Relaxed surfaces of Bi7Ta3O18 (C2/m)

Miller indices refer to the conventional cell with roughly a = 32.6 Å, b = 7.7 Å, c = 6.7 Å, beta = 93.7°. A slab's termination, or an adsorbate's site, needn't be the most stable one. Unless it was free, the lattice is the bulk crystal's, which may come from another functional.

A (100) slab (14 Bi, 36 O and 6 Ta atoms), relaxed in r2SCAN with the first 34 atoms held:
56
Lattice="6.6601 0 0 0 7.6121 0 0 0 31.0116" pbc="T T F"
O 5.809 0 11.185
O 2.631 2.21 11.288
O 6.433 3.806 11.282
O 2.631 5.402 11.288
Bi 4.707 1.885 12.135
Bi 4.707 5.727 12.135
Bi 1.51 0 12.178
Bi 1.582 3.806 12.647
O 3.628 0 12.893
O 3.787 3.806 13.349
O 0.92 1.552 13.578
O 0.92 6.061 13.578
O 0.217 3.806 15.015
O 5.258 1.531 15.171
O 5.258 6.081 15.171
Bi 3.688 0 15.448
Ta 0.518 1.903 15.506
Ta 0.518 5.709 15.506
Bi 4.009 3.806 15.564
O 2.439 2.275 15.841
O 2.439 5.337 15.841
O 0.82 0 15.996
O 0.116 2.255 17.434
O 0.116 5.358 17.434
O 3.91 0 17.662
O 4.068 3.806 18.118
Bi 6.115 0 18.365
Bi 6.187 3.806 18.834
Bi 2.99 1.921 18.876
Bi 2.99 5.691 18.876
O 1.264 0 19.729
O 5.066 1.596 19.724
O 5.066 6.016 19.724
O 1.888 3.806 19.827
O 3.298 5.904 7.329
O 2.395 3.74 8.829
Ta 2.794 5.72 8.989
O 0.826 6.028 9.119
Bi 5.925 7.555 9.066
O 0.835 1.543 9.203
Bi 6.225 3.882 9.209
O 3.129 0.077 9.391
Ta 2.69 1.959 9.434
O 4.673 2.25 9.616
O 4.73 5.435 9.728
O 2.967 5.983 21.284
O 3.024 1.556 21.396
Ta 5.007 1.847 21.578
O 4.568 3.729 21.621
O 0.201 2.263 21.808
Bi 1.472 7.536 21.802
Bi 1.771 3.863 21.945
O 0.211 5.39 21.892
Ta 4.903 5.698 22.023
O 5.302 0.066 22.183
O 4.399 5.515 23.683

A (100) slab (14 Bi, 36 O and 6 Ta atoms), relaxed in r2SCAN with the first 30 atoms held:
56
Lattice="6.6601 0 0 0 7.6121 0 0 0 31.0116" pbc="T T F"
O 3.298 5.904 6.079
O 2.395 3.74 7.579
Ta 2.794 5.72 7.739
Bi 5.925 7.555 7.816
O 0.826 6.028 7.869
O 0.835 1.543 7.953
Bi 6.225 3.882 7.959
O 3.129 0.077 8.141
Ta 2.69 1.959 8.184
O 4.673 2.25 8.366
O 4.73 5.435 8.478
O 5.809 0 9.935
O 2.631 2.21 10.038
O 6.433 3.806 10.032
O 2.631 5.402 10.038
Bi 1.51 0 10.928
Bi 4.707 1.885 10.885
Bi 4.707 5.727 10.885
Bi 1.582 3.806 11.397
O 3.628 0 11.643
O 3.787 3.806 12.099
O 0.92 1.552 12.328
O 0.92 6.061 12.328
O 0.217 3.806 13.765
O 5.258 1.531 13.921
O 5.258 6.081 13.921
Bi 3.688 0 14.198
Ta 0.518 1.903 14.256
Bi 4.009 3.806 14.314
Ta 0.518 5.709 14.256
O 2.417 5.303 14.552
O 2.47 2.233 14.741
O 0.831 7.607 14.736
O 0.199 2.3 16.165
O 0.061 5.352 16.2
O 3.911 0.104 16.355
O 4.034 3.65 16.772
Bi 2.756 1.939 17.157
Bi 6.039 7.417 17.202
Bi 6.066 3.812 17.615
Bi 2.845 5.685 17.974
O 4.801 1.478 18.444
O 5.042 5.878 18.378
O 1.275 7.493 18.641
O 1.927 3.717 18.692
O 3.044 5.939 20.126
Ta 4.89 1.728 20.282
O 4.677 3.652 20.261
O 0.207 2.08 20.621
O 0.245 5.267 20.655
Bi 1.297 7.504 20.74
O 3.097 1.462 20.785
Bi 1.706 3.657 20.807
Ta 4.94 5.573 20.818
O 5.475 7.527 20.764
O 4.538 5.402 22.498

A (100) slab with CO added as an adsorbate (14 Bi, 1 C, 37 O and 6 Ta atoms), relaxed in r2SCAN with the first 30 atoms held:
58
Lattice="6.6601 0 0 0 7.6121 0 0 0 31.0116" pbc="T T F"
O 3.298 5.904 6.079
O 2.395 3.74 7.579
Ta 2.794 5.72 7.739
Bi 5.925 7.555 7.816
O 0.826 6.028 7.869
O 0.835 1.543 7.953
Bi 6.225 3.882 7.959
O 3.129 0.077 8.141
Ta 2.69 1.959 8.184
O 4.673 2.25 8.366
O 4.73 5.435 8.478
O 5.809 0 9.935
O 2.631 2.21 10.038
O 6.433 3.806 10.032
O 2.631 5.402 10.038
Bi 1.51 0 10.928
Bi 4.707 1.885 10.885
Bi 4.707 5.727 10.885
Bi 1.582 3.806 11.397
O 3.628 0 11.643
O 3.787 3.806 12.099
O 0.92 1.552 12.328
O 0.92 6.061 12.328
O 0.217 3.806 13.765
O 5.258 1.531 13.921
O 5.258 6.081 13.921
Bi 3.688 0 14.198
Ta 0.518 1.903 14.256
Bi 4.009 3.806 14.314
Ta 0.518 5.709 14.256
O 2.422 5.307 14.553
O 2.469 2.236 14.749
O 0.834 7.609 14.728
O 0.186 2.294 16.166
O 0.069 5.349 16.194
O 3.895 0.098 16.358
O 4.031 3.672 16.776
Bi 2.779 1.942 17.172
Bi 6.033 7.446 17.199
Bi 6.078 3.813 17.613
Bi 2.86 5.694 17.92
O 4.827 1.48 18.447
O 5.035 5.899 18.385
O 1.904 3.744 18.647
O 1.261 7.496 18.604
O 3.015 5.942 20.104
O 4.624 3.664 20.21
Ta 4.873 1.747 20.31
O 0.204 2.09 20.541
O 0.206 5.252 20.617
O 3.02 1.458 20.654
Bi 1.701 3.68 20.747
Bi 1.314 7.525 20.689
Ta 4.922 5.582 20.791
O 5.418 7.534 20.799
O 4.527 5.329 22.473
C 4.951 2.183 22.782
O 5.036 2.319 23.893

A (100) slab with CO added as an adsorbate (14 Bi, 1 C, 37 O and 6 Ta atoms), relaxed in r2SCAN with the first 30 atoms held:
58
Lattice="6.6601 0 0 0 7.6121 0 0 0 31.0116" pbc="T T F"
O 3.298 5.904 6.079
O 2.395 3.74 7.579
Ta 2.794 5.72 7.739
Bi 5.925 7.555 7.816
O 0.826 6.028 7.869
O 0.835 1.543 7.953
Bi 6.225 3.882 7.959
O 3.129 0.077 8.141
Ta 2.69 1.959 8.184
O 4.673 2.25 8.366
O 4.73 5.435 8.478
O 5.809 0 9.935
O 2.631 2.21 10.038
O 6.433 3.806 10.032
O 2.631 5.402 10.038
Bi 1.51 0 10.928
Bi 4.707 1.885 10.885
Bi 4.707 5.727 10.885
Bi 1.582 3.806 11.397
O 3.628 0 11.643
O 3.787 3.806 12.099
O 0.92 1.552 12.328
O 0.92 6.061 12.328
O 0.217 3.806 13.765
O 5.258 1.531 13.921
O 5.258 6.081 13.921
Bi 3.688 0 14.198
Ta 0.518 1.903 14.256
Bi 4.009 3.806 14.314
Ta 0.518 5.709 14.256
O 2.419 5.305 14.551
O 2.47 2.234 14.744
O 0.833 7.608 14.731
O 0.201 2.299 16.166
O 0.064 5.349 16.198
O 3.895 0.107 16.356
O 4.028 3.655 16.767
Bi 2.753 1.944 17.154
Bi 6.033 7.425 17.199
Bi 6.065 3.812 17.617
Bi 2.842 5.696 17.946
O 4.817 1.479 18.449
O 5.034 5.888 18.381
O 1.256 7.48 18.616
O 1.899 3.74 18.656
O 3.021 5.935 20.111
O 4.638 3.654 20.244
Ta 4.87 1.731 20.29
O 0.202 2.076 20.553
O 0.209 5.248 20.636
O 3.038 1.45 20.687
Bi 1.295 7.53 20.71
Bi 1.692 3.667 20.764
Ta 4.92 5.575 20.804
O 5.433 7.528 20.783
O 4.519 5.367 22.489
O 4.906 2.286 22.902
C 4.815 2.839 23.886

A (100) slab (14 Bi, 36 O and 6 Ta atoms), relaxed in HSE06+D4 with the first 30 atoms held:
56
Lattice="6.6601 0 0 0 7.6121 0 0 0 31.0116" pbc="T T F"
O 3.298 5.904 6.079
O 2.395 3.74 7.579
Ta 2.794 5.72 7.739
Bi 5.925 7.555 7.816
O 0.826 6.028 7.869
O 0.835 1.543 7.953
Bi 6.225 3.882 7.959
O 3.129 0.077 8.141
Ta 2.69 1.959 8.184
O 4.673 2.25 8.366
O 4.73 5.435 8.478
O 5.809 0 9.935
O 2.631 2.21 10.038
O 6.433 3.806 10.032
O 2.631 5.402 10.038
Bi 1.51 0 10.928
Bi 4.707 1.885 10.885
Bi 4.707 5.727 10.885
Bi 1.582 3.806 11.397
O 3.628 0 11.643
O 3.787 3.806 12.099
O 0.92 1.552 12.328
O 0.92 6.061 12.328
O 0.217 3.806 13.765
O 5.258 1.531 13.921
O 5.258 6.081 13.921
Bi 3.688 0 14.198
Ta 0.518 1.903 14.256
Bi 4.009 3.806 14.314
Ta 0.518 5.709 14.256
O 2.415 5.297 14.55
O 2.473 2.233 14.742
O 0.828 7.608 14.726
O 0.212 2.3 16.15
O 0.071 5.349 16.183
O 3.876 0.111 16.329
O 4.032 3.64 16.731
Bi 2.75 1.947 17.103
Bi 6.025 7.41 17.151
Bi 6.06 3.811 17.572
Bi 2.836 5.687 17.876
O 5.024 5.874 18.295
O 4.818 1.492 18.364
O 1.242 7.462 18.536
O 1.888 3.752 18.592
O 3.03 5.947 20.013
Ta 4.873 1.729 20.193
O 4.666 3.649 20.183
O 0.197 2.081 20.506
O 3.072 1.449 20.639
O 0.221 5.267 20.557
Bi 1.285 7.51 20.615
Bi 1.662 3.668 20.686
Ta 4.916 5.579 20.713
O 5.461 7.531 20.661
O 4.505 5.421 22.385

A (100) slab with CO added as an adsorbate (14 Bi, 1 C, 37 O and 6 Ta atoms), relaxed in HSE06+D4 with the first 30 atoms held:
58
Lattice="6.6601 0 0 0 7.6121 0 0 0 31.0116" pbc="T T F"
O 3.298 5.904 6.079
O 2.395 3.74 7.579
Ta 2.794 5.72 7.739
Bi 5.925 7.555 7.816
O 0.826 6.028 7.869
O 0.835 1.543 7.953
Bi 6.225 3.882 7.959
O 3.129 0.077 8.141
Ta 2.69 1.959 8.184
O 4.673 2.25 8.366
O 4.73 5.435 8.478
O 5.809 0 9.935
O 2.631 2.21 10.038
O 6.433 3.806 10.032
O 2.631 5.402 10.038
Bi 1.51 0 10.928
Bi 4.707 1.885 10.885
Bi 4.707 5.727 10.885
Bi 1.582 3.806 11.397
O 3.628 0 11.643
O 3.787 3.806 12.099
O 0.92 1.552 12.328
O 0.92 6.061 12.328
O 0.217 3.806 13.765
O 5.258 1.531 13.921
O 5.258 6.081 13.921
Bi 3.688 0 14.198
Ta 0.518 1.903 14.256
Bi 4.009 3.806 14.314
Ta 0.518 5.709 14.256
O 2.418 5.301 14.551
O 2.471 2.235 14.747
O 0.83 7.609 14.721
O 0.195 2.296 16.15
O 0.075 5.35 16.18
O 3.868 0.109 16.333
O 4.029 3.667 16.736
Bi 2.78 1.948 17.124
Bi 6.026 7.436 17.153
Bi 6.073 3.808 17.568
Bi 2.853 5.695 17.833
O 5.019 5.898 18.307
O 4.838 1.503 18.365
O 1.24 7.485 18.505
O 1.871 3.777 18.559
O 3.005 5.959 19.999
O 4.622 3.67 20.136
Ta 4.862 1.755 20.217
O 0.196 2.1 20.44
O 3.017 1.453 20.537
O 0.191 5.263 20.528
Bi 1.659 3.695 20.64
Bi 1.31 7.538 20.572
Ta 4.905 5.596 20.687
O 5.416 7.545 20.679
O 4.504 5.377 22.366
C 4.925 2.166 22.716
O 4.98 2.3 23.823

A (221) slab (56 Bi, 144 O and 24 Ta atoms), relaxed in r2SCAN with the first 102 atoms held:
224
Lattice="15.3419 0 0 0.9884 16.558 0 0 0 28.9971" pbc="T T F"
O 9.531 10.707 11.727
O 10.251 0.543 11.901
O 12.149 6.765 11.928
O 15.422 6.752 11.897
O 15.893 13.087 11.955
O 1.887 1.268 12.136
Bi 8.317 4.558 12.085
Bi 0.337 4.741 12.223
Ta 4.285 4.738 12.159
Ta 11.955 4.737 12.156
O 2.229 10.856 12.355
O 4.159 13.433 12.423
O 11.692 13.895 12.395
O 4.776 0.578 12.506
Bi 2.532 7.769 12.49
Bi 6.243 7.822 12.53
Bi 10.185 7.762 12.46
Bi 13.851 8.286 12.456
O 8.571 13.228 12.549
O 11.287 3.007 12.716
O 2.368 5.401 12.777
Bi 4.352 11.253 12.827
Ta 8.048 11.328 12.891
Ta 15.719 11.328 12.891
O 12.74 0.696 13.005
Bi 11.744 11.403 12.955
O 3.821 3.09 13.066
O 7.525 9.427 13.233
O 10.332 5.519 13.275
Bi 2.245 14.369 13.326
Bi 9.853 14.834 13.252
Bi 5.911 14.894 13.322
Bi 13.564 14.886 13.292
O 4.404 8.76 13.387
O 11.937 9.222 13.358
O 13.867 11.799 13.427
Ta 3.153 1.36 13.625
Ta 10.822 1.359 13.622
Bi 14.771 1.356 13.559
O 13.22 4.83 13.646
Bi 6.79 1.539 13.697
O 15.544 9.568 13.826
O 4.857 5.555 13.881
O 3.947 15.891 13.854
O 16.016 15.903 13.884
O 9.017 1.642 14.149
O 6.565 11.948 14.055
O 7.586 5.059 14.18
O 7.803 16.07 14.163
O 11.923 16.014 14.373
O 9.254 11.197 14.466
O 1.059 12.22 14.531
O 13.732 7.404 14.624
O 1.739 1.8 14.817
O 15.65 5.217 14.848
O 2.51 7.348 14.834
O 3.748 11.469 14.943
O 4.468 1.305 15.116
O 6.366 7.527 15.143
O 9.639 7.514 15.113
O 10.111 13.849 15.171
Bi 2.535 5.32 15.3
O 11.447 2.03 15.351
Ta 6.172 5.499 15.372
Bi 9.896 5.503 15.439
Ta 13.845 5.5 15.375
O 11.788 11.618 15.571
O 13.718 14.195 15.639
O 5.91 14.657 15.61
O 14.335 1.34 15.722
Bi 4.403 8.524 15.675
Bi 12.091 8.531 15.706
Bi 15.802 8.584 15.745
Bi 8.069 9.049 15.672
O 2.789 13.99 15.765
O 5.504 3.769 15.931
O 11.927 6.163 15.993
Bi 13.911 12.015 16.042
Ta 2.265 12.09 16.106
Ta 9.936 12.09 16.106
O 6.957 1.458 16.22
Bi 5.961 12.165 16.17
O 13.38 3.852 16.281
O 1.742 10.19 16.448
O 4.549 6.282 16.491
Bi 11.804 15.131 16.541
Bi 4.071 15.596 16.468
Bi 7.781 15.649 16.507
Bi 15.47 15.656 16.538
O 13.963 9.522 16.603
O 6.155 9.984 16.574
O 8.085 12.561 16.642
Ta 5.04 2.121 16.838
Bi 8.988 2.118 16.774
Ta 12.712 2.122 16.841
Bi 1.008 2.301 16.913
O 7.438 5.592 16.861
O 9.762 10.33 17.042
O 9.245 0.108 17.1
O 12.518 0.095 17.069
O 14.416 6.317 17.096
O 0.783 12.71 17.27
O 0.854 4.002 7.548
O 3.888 3.801 7.733
O 9.664 5.339 7.93
O 4.977 9.713 8.302
O 11.879 3.568 8.463
O 12.358 9.758 8.468
O 14.029 5.932 8.628
Ta 2.277 4.118 8.657
O 2.443 6.082 8.743
O 6.011 5.936 8.827
O 14.685 11.569 8.793
Bi 14.115 3.873 8.863
O 7.353 0.188 9.002
Bi 12.113 7.666 8.966
O 5.988 12.482 8.971
Bi 5.571 3.92 9.092
Ta 10.164 3.92 9.054
Bi 8.126 6.466 9.147
O 7.812 10.258 9.072
Bi 4.319 7.722 9.315
Bi 0.496 6.865 9.428
O 11.487 16.237 9.399
O 0.061 0.162 9.52
O 9.507 2.149 9.511
Ta 6.015 10.634 9.515
O 9.94 12.655 9.534
O 2.284 13.102 9.457
O 1.901 2.364 9.569
Bi 9.892 10.478 9.595
Ta 13.651 10.484 9.741
O 4.223 16.37 9.705
O 8.154 4.451 9.774
Bi 2.081 10.826 10.04
O 0.722 4.78 10.123
O 13.786 8.431 10.06
Bi 4.3 13.624 10.062
Bi 11.578 14.039 10.129
Bi 15.998 14.386 10.103
Ta 8.716 0.454 10.159
Ta 1.672 0.641 10.296
O 10.499 8.192 10.279
O 2.582 8.673 10.269
Bi 7.976 13.459 10.269
Bi 5.356 0.488 10.374
O 3.818 4.162 10.356
O 4.147 11.361 10.414
Bi 12 0.682 10.546
O 10.655 4.774 10.653
O 5.749 8.92 10.698
O 9.691 15.051 10.739
O 12.379 11.391 10.801
O 6.516 15.072 10.898
O 13.373 4.201 11.015
O 13.674 15.332 11.004
O 15.062 10.388 11.253
O 6.868 11.561 11.338
O 2.181 15.305 11.309
O 8.317 6.581 11.454
O 4.188 6.677 11.46
O 7.493 1.019 11.56
O 6.097 4.423 11.698
O 3.228 2.436 17.299
O 1.832 5.841 17.437
O 5.137 0.182 17.537
O 1.008 0.278 17.543
O 8.132 8.113 17.688
O 3.446 11.857 17.66
O 10.593 13.03 17.744
O 11.294 2.658 17.982
O 11.982 8.086 17.993
O 3.798 8.346 18.099
O 13.276 12.026 18.196
O 14.012 2.085 18.344
O 0.622 8.367 18.258
O 4.564 14.497 18.299
Bi 12.667 6.177 18.451
O 5.507 2.697 18.641
Bi 3.969 6.371 18.623
O 6.166 12.057 18.583
Ta 7.653 6.219 18.701
Bi 2.338 9.959 18.728
O 7.731 14.744 18.728
O 15.156 15.225 18.718
Ta 0.609 6.405 18.838
O 8.603 2.079 18.874
Bi 9.657 9.031 18.894
Bi 14.078 9.378 18.868
Bi 6.013 9.793 18.935
O 11.869 14.986 18.937
Bi 8.232 12.592 18.958
O 1.171 2.408 19.223
O 6.091 7.048 19.292
Ta 12.005 12.934 19.256
O 7.424 4.496 19.428
Bi 15.764 12.939 19.402
O 15.16 4.711 19.486
O 9.264 6.698 19.478
O 8.029 10.316 19.54
O 15.715 10.762 19.463
Ta 4.298 12.783 19.482
O 14.168 7.181 19.598
Bi 9.817 16.552 19.569
Bi 5.995 15.695 19.682
Bi 1.199 0.393 19.851
Bi 3.754 2.939 19.906
Ta 14.503 2.94 19.943
O 2.501 13.16 19.925
O 1.972 6.671 19.995
O 4.326 10.936 20.027
Bi 13.542 15.752 20.031
Bi 10.552 2.986 20.134
O 3.314 0.923 20.17
O 10.97 11.848 20.204
O 6.882 0.777 20.254
Ta 7.048 2.741 20.341
O 10.638 0.927 20.369
O 12.788 3.291 20.534
O 13.297 13.66 20.529
O 5.336 13.704 20.695
O 15.002 1.52 21.067
O 5.437 3.058 21.264
O 8.471 2.857 21.449

A (510) slab (42 Bi, 108 O and 18 Ta atoms), relaxed in r2SCAN with the first 74 atoms held:
168
Lattice="6.6601 0 0 -1.0367 24.9347 0 0 0 29.6114" pbc="T T F"
Ta 2.678 0.28 11.749
Bi 1.953 10.276 11.697
O 5.836 5.731 11.815
O 2.874 12.526 12.012
O 4.772 22.521 11.987
O 1.402 15.439 12.092
O 4.717 0.181 12.324
O 3.554 7.238 12.369
Bi 5.078 12.072 12.548
O 5.84 17.141 12.451
O 4.029 9.977 12.554
Bi 0.473 21.88 12.745
O 2.309 1.898 12.786
Bi 0.88 6.879 12.792
O -0.116 19.791 12.811
Bi 2.972 16.787 12.87
Bi 6.137 1.741 12.97
O 3.33 4.515 12.959
O 5.74 14.395 13.294
O 2.592 21.418 13.291
O 1.594 24.142 13.494
O 0.227 11.191 13.59
O 1.943 8.983 13.708
O 5.836 8.032 13.763
Ta 3.982 8.432 13.901
Bi 3.67 23.346 13.931
O 4.222 18.777 14.04
O 1.402 17.777 14.071
Ta -0.518 18.277 14.055
Ta 2.678 3.187 14.21
Bi 1.953 13.208 14.18
O 0.824 3.587 14.347
O 4.717 2.636 14.402
O 6.433 0.428 14.521
O 4.029 12.412 14.617
O 3.032 15.136 14.82
O -0.116 22.159 14.816
Bi 0.523 9.878 15.14
O 3.33 7.104 15.151
Bi 2.651 19.767 15.241
Bi 5.78 4.74 15.318
O 4.351 9.722 15.325
O 5.74 16.763 15.299
Bi 5.15 14.674 15.366
O 2.631 1.643 15.556
Bi 0.545 24.482 15.562
O 3.106 4.382 15.742
O -0.217 19.412 15.659
O 1.943 11.438 15.787
O 4.222 21.115 16.019
O 0.851 14.033 16.123
O 2.75 24.027 16.099
O 0.824 5.888 16.296
Bi 4.707 1.344 16.413
Ta 3.982 11.339 16.362
Ta -0.518 21.182 16.515
Bi 1.953 16.085 16.616
Ta 2.678 6.089 16.667
O 5.836 11.541 16.734
O 5.809 3.396 16.906
O 2.874 18.336 16.931
O 1.402 21.249 17.011
O 4.717 5.991 17.243
O 3.554 13.047 17.287
O -0.82 22.951 17.37
O 4.029 15.786 17.473
Bi 5.078 17.882 17.467
O 0.92 0.666 17.73
Bi 1.51 2.755 17.664
O 2.309 7.707 17.704
Bi 0.88 12.689 17.711
Bi 2.972 22.597 17.789
Bi 6.137 7.551 17.889
O 3.33 10.325 17.878
O 3.866 1.519 7.437
O 4.638 4.333 7.615
Bi 5.277 6.399 7.855
O 5.594 11.177 7.901
Bi 0.623 15.972 7.934
O 1.038 21.072 7.993
Bi 3.386 11.195 8.139
O 0.106 13.899 8.133
Bi 5.544 21.207 8.116
Bi 2.143 0.743 8.203
O 2.092 23.75 8.15
O 2.592 15.509 8.466
Ta 4.281 2.922 8.708
O 2.181 3.092 8.672
O 0.351 5.506 8.711
O -0.303 8.168 8.74
O 1.705 18.044 8.679
O 6.018 2.323 9.174
Ta -0.316 12.348 9.153
Ta 1.764 22.284 9.245
Bi 1.662 7.247 9.299
O 1.541 11.85 9.295
Bi 3.608 17.252 9.275
O 4.198 12.726 9.36
O 5.467 19.606 9.403
O 3.673 21.807 9.473
O -0.312 22.678 9.484
O 4.189 6.541 9.637
O 3.362 9.688 9.624
O -0.112 16.284 9.874
Bi 0.786 3.802 10.024
O 3.19 1.094 10.081
Bi 2.624 13.917 10.319
O 4.152 3.876 10.434
Bi 0.583 18.725 10.45
Bi 4.765 23.96 10.425
Bi 5.252 8.9 10.501
O 6.086 10.892 10.652
O 1.634 20.715 10.707
O -0.321 13.582 10.82
O 1.97 5.751 10.865
O 1.919 23.44 10.914
O 4.174 15.462 10.974
O 2.858 18.11 11.125
O 0.972 8.224 11.161
O 0.783 0.106 11.45
Ta 4.009 5.511 11.407
Bi 3.701 20.537 11.465
Ta -0.496 15.362 11.598
O 3.596 2.282 18.266
O -0.837 20.199 18.284
O 2.55 5.026 18.454
O 5.836 13.861 18.659
O 1.955 14.854 18.667
O 0.115 17.041 18.723
Ta 3.991 14.234 18.78
Bi 4.718 4.24 18.886
Bi 1.491 19.419 18.98
Ta -0.627 24.096 18.966
O 4.233 24.743 19.007
Ta 2.673 8.979 19.13
O 1.401 23.525 19.096
O 4.698 8.304 19.246
O 0.964 9.687 19.353
O 3.961 18.417 19.495
O -0.177 6.367 19.577
O 0.688 3.098 19.689
O 2.7 21.124 19.713
O 3.283 13.011 20.115
Bi 0.484 15.573 20.115
O -0.888 22.528 20.08
O 4.479 15.523 20.272
Bi 3.794 0.592 20.44
Bi 5.127 20.469 20.409
Bi 1.891 5.488 20.535
O 2.574 7.512 20.488
O 1 0.189 20.599
O 3.477 10.076 20.642
O 0.469 19.937 20.745
O 3.97 5.107 20.77
Ta 3.708 17.16 20.882
O 1.861 16.978 21.048
Bi 1.498 22.386 21.035
Ta 0.402 1.912 21.148
Bi 4.958 7.282 21.125
Bi -0.311 10.695 21.065
O 5.231 1.807 21.481
Ta 3.129 11.678 21.469
O 3.005 23.758 21.495
O 6.199 8.9 21.916
O 1.385 11.528 22.133
O 4.51 17.907 22.254
O 1.356 2.556 22.469
O 4.54 11.81 22.559

A (100) slab (14 Bi, 36 O and 6 Ta atoms), relaxed in r2SCAN with the first 28 atoms held:
56
Lattice="6.6601 0 0 0 7.6121 0 0 0 31.0116" pbc="T T F"
O 1.995 3.806 11.99
Bi 4.041 0 12.237
Bi 0.917 1.921 12.748
Bi 4.113 3.806 12.706
Bi 0.917 5.691 12.748
O 5.851 0 13.601
O 2.992 1.596 13.595
O 2.992 6.016 13.595
O 6.475 3.806 13.699
O 0.907 1.608 15.118
O 0.907 6.004 15.118
O 2.517 3.806 15.223
Bi 6.146 0 15.633
Ta 2.946 1.905 15.621
Ta 2.946 5.707 15.621
O 4.799 2.298 15.774
Bi 6.503 3.806 15.779
O 4.799 5.314 15.774
O 3.315 0 15.875
O 2.293 2.11 17.434
O 2.293 5.502 17.434
O 1.272 0 18.992
O 6.447 2.298 19.093
Bi 4.744 3.806 19.088
O 6.447 5.314 19.093
Bi 5.1 0 19.234
Ta 1.641 1.905 19.246
Ta 1.641 5.707 19.246
O 5.639 1.581 7.69
O 4.694 3.835 9.249
O 0.368 5.415 9.301
O 3.315 6.135 9.277
Bi 1.694 7.579 9.278
O 3.154 1.648 9.386
Ta 5.198 1.882 9.353
Bi 1.978 3.631 9.556
Ta 5.164 5.642 9.677
O 0.425 2.304 10.002
O 5.465 7.592 9.969
O 1.746 7.525 11.407
O 5.123 5.374 11.528
O 4.844 2.165 11.596
O 2.062 3.792 19.664
O 3.697 5.987 19.763
O 3.608 1.527 19.858
O 4.941 3.746 21.125
O 1.58 5.995 21.237
O 5.509 0.019 21.251
O 1.378 1.709 21.31
Bi 3.559 5.739 22.098
Bi 3.912 1.914 22.194
Bi 0.578 3.544 22.22
Bi 0.593 0.109 22.684
O 2.649 3.753 22.859
O 2.8 0.047 23.009
O 6.327 2.005 23.348

A (100) slab (28 Bi, 72 O and 12 Ta atoms), relaxed in r2SCAN with the first 22 atoms held:
112
Lattice="6.6601 0 0 0 7.6121 0 0 0 47.1233" pbc="T T F"
O 4.772 3.806 21.168
O 5.396 0 21.266
O 1.594 1.596 21.272
O 1.594 6.016 21.272
Bi 3.67 1.921 22.119
Bi 3.67 5.691 22.119
Bi 0.473 3.806 22.161
Bi 0.545 0 22.63
O 2.592 3.806 22.877
O 2.75 0 23.333
O 6.544 2.255 23.562
O 6.544 5.358 23.562
O 5.84 0 24.999
O 4.222 2.275 25.154
O 4.222 5.337 25.154
Bi 2.651 3.806 25.431
Bi 2.972 0 25.548
Ta 6.142 1.903 25.489
Ta 6.142 5.709 25.489
O 1.402 1.531 25.824
O 1.402 6.081 25.824
O 6.444 3.806 25.98
O 5.577 1.596 7.545
Ta 5.133 1.777 9.216
O 4.602 3.734 9.23
Bi 1.679 7.488 9.237
O 3.17 1.459 9.345
Bi 2.074 3.722 9.299
O 0.33 5.261 9.353
O 3.186 5.912 9.426
Ta 5.155 5.531 9.77
O 5.418 7.461 9.769
O 0.373 2.194 9.907
O 2.159 3.66 11.427
O 1.53 7.608 11.359
O 5.002 2.06 11.621
O 5.14 5.265 11.593
Bi 0.582 1.953 12.082
Bi 3.875 0.002 12.314
Bi 3.986 3.573 12.8
Bi 0.655 5.757 12.928
O 5.801 7.44 13.538
O 3.013 1.538 13.574
O 2.937 6.004 13.613
O 6.334 3.835 13.675
O 2.443 3.747 15.144
O 0.823 6.005 15.134
O 0.849 1.53 15.29
Bi 6.033 0.002 15.635
Ta 2.815 1.826 15.609
Ta 2.896 5.641 15.609
O 4.744 2.219 15.678
Bi 6.421 3.668 15.754
O 4.715 5.226 15.824
O 3.252 7.562 15.868
O 2.224 5.449 17.417
O 2.387 2.137 17.469
O 1.293 0.001 18.974
O 6.463 2.302 19.056
Bi 4.738 3.81 19.088
O 6.433 5.324 19.12
Ta 1.653 1.907 19.249
Ta 1.631 5.702 19.24
Bi 5.096 7.61 19.237
O 2.069 3.808 19.662
O 3.675 6.003 19.727
O 3.69 1.607 19.775
O 5.738 1.552 27.419
O 5.744 6.06 27.418
O 2.875 3.817 27.641
O 3.031 7.605 28.097
Bi 5.079 3.797 28.349
Bi 1.947 5.725 28.841
Bi 5.151 7.611 28.817
Bi 1.95 1.882 28.868
O 4.026 2.205 29.708
O 0.225 3.799 29.716
O 4.015 5.399 29.699
O 0.855 0.007 29.796
O 1.942 2.203 31.233
O 1.939 5.415 31.242
O 3.534 7.611 31.35
Ta 3.977 1.898 31.74
Ta 3.982 5.705 31.712
Bi 0.52 3.805 31.751
O 5.831 6.107 31.829
O 5.826 1.499 31.874
Bi 0.881 7.6 31.882
O 4.346 3.806 31.985
O 3.346 1.71 33.564
O 3.382 5.908 33.559
O 0.735 6.078 34.837
O 0.706 1.557 34.97
Bi 5.801 0 35.124
O 2.213 3.811 35.115
Ta 2.552 1.884 35.331
Bi 5.994 3.816 35.322
Ta 2.567 5.714 35.289
O 2.873 7.604 35.76
O 4.623 2.176 35.887
O 4.533 5.362 35.997
O 6.134 7.511 37.149
O 2.483 2.168 37.308
O 6.435 3.762 37.329
O 2.146 5.554 37.323
Bi 4.511 1.99 38.139
Bi 4.929 5.753 38.274
Bi 1.513 7.376 38.38
Bi 1.527 3.94 38.727
O 3.673 7.521 38.822
O 3.751 3.904 38.986
O 0.608 5.795 39.478
